Relaxed surfaces of MgSiP2 (I-42d)

Miller indices refer to the conventional cell with roughly a = 5.7 Å, c = 10.3 Å. A slab's termination, or an adsorbate's site, needn't be the most stable one. Unless it was free, the lattice is the bulk crystal's, which may come from another functional.

A (110) slab with H added as an adsorbate (HMg4P8Si4, net moment 1 μB), relaxed in r2SCAN with the first 8 atoms held:
17
Lattice="6.507 0 0 -1.4747 6.3377 0 0 0 20.7351" pbc="T T F"
P 2.894 5.686 5.687
P 0.062 2.23 6.117
Mg 2.414 3.29 6.351
Si 6.171 0.066 6.535
P -0.426 5.372 7.924
Si -0.653 3.113 8.044
Mg 1.97 6.298 8.008
P 3.71 2.463 8.331
P 0.45 2.505 9.936
Si 2.619 3.138 10.204
P 2.843 5.39 10.244
Mg -1.279 6.322 10.16
Mg 5.556 3.219 11.891
Si 3.373 0.036 12.031
P 3.265 2.274 12.178
P -0.153 5.534 12.326
H -0.674 6.336 13.367

A (110) slab with H added as an adsorbate (HMg4P8Si4, net moment 1 μB), relaxed in r2SCAN with the first 8 atoms held:
17
Lattice="6.507 0 0 -1.4747 6.3377 0 0 0 20.7351" pbc="T T F"
P 2.894 5.686 5.687
P 0.062 2.23 6.117
Mg 2.414 3.29 6.351
Si 6.171 0.066 6.535
P -0.426 5.372 7.924
Si -0.653 3.113 8.044
Mg 1.97 6.298 8.008
P 3.71 2.463 8.331
P 0.459 2.499 9.931
Si 2.634 3.124 10.216
P 2.838 5.375 10.237
Mg -1.286 6.31 10.162
Mg 5.607 3.167 11.95
Si 3.392 0.004 12.065
P 3.291 2.257 12.175
P -0.124 5.503 12.252
H 2.761 5.988 13.243
